Relaxed point defects in Cd2CuAlSeS3 (Cm)

Each is one defect in a periodic cell, named by the atoms that it adds and removes. Nearby atoms may have rearranged, and its site needn't be the most stable one. Unless it was free, the lattice is the bulk crystal's, which may come from another functional.

One Cu vacancy (Al8Cd16Cu7S24Se8, net moment 1 μB), relaxed in r2SCAN:
63
Lattice="7.9873 7.9062 0.0079 -7.9873 7.9062 -0.0079 0.0205 -23.7187 11.374" pbc="T T T"
Cd 0.014 1.934 0.039
Cd -4.037 5.874 0.043
Cd -4.037 9.939 0.043
Cd 0.014 13.878 0.039
S 1.987 5.932 1.545
S 1.987 9.881 1.545
S -2.028 1.922 1.56
S 1.978 2.105 1.567
S -6.009 5.801 1.559
S -1.992 5.987 1.568
S 5.96 5.984 1.568
S -1.992 9.826 1.568
Al -6.055 3.915 2.737
Cu -1.891 3.952 2.728
Al 1.932 3.991 2.745
Cu 6.096 3.954 2.736
Cu 2.122 7.906 2.742
Al -2.046 0 2.816
Al 5.947 0 2.835
Se 0.032 0 3.94
S 0.042 -3.974 4.022
Se 3.975 -3.975 4.032
Se -4.012 -3.931 4.024
S -3.963 0 4.039
S 4.07 0 4.024
S 0.042 3.974 4.022
Se 0.032 -7.906 4.052
Cd -3.989 -6.01 5.634
Cd -0.005 -1.973 5.614
Cd 3.999 -1.896 5.642
Cd -0.005 1.973 5.614
Cd -0.002 -9.941 5.699
Cd 3.991 -5.98 5.702
Cd -0.002 -5.871 5.699
Cd -3.997 -1.926 5.694
S -2.006 -9.938 7.246
S -5.995 -5.974 7.211
S -2.006 -5.875 7.246
S 6.005 -5.881 7.241
S -1.983 -2.025 7.233
S 1.992 -1.932 7.219
S 1.996 -9.828 7.272
S 1.996 -5.984 7.272
Cu 2.12 -11.869 8.419
Al -6.038 -7.906 8.423
Cu -1.868 -7.906 8.412
Cu 6.111 -7.906 8.408
Cu 2.12 -3.944 8.419
Al -2.041 -11.865 8.461
Al 1.952 -7.906 8.508
Al -2.041 -3.947 8.461
Se -0.001 -19.768 9.717
Se -3.98 -15.812 9.743
S 0.054 -15.812 9.688
Se 3.992 -15.812 9.699
S -3.937 -11.873 9.705
Se -0.001 -11.856 9.717
S 4.05 -11.846 9.713
S 0.045 -7.906 9.739
Cd 4.004 -17.844 11.359
Cd 0.002 -17.731 11.361
Cd 0.002 -13.894 11.361
Cd 4.004 -13.781 11.359
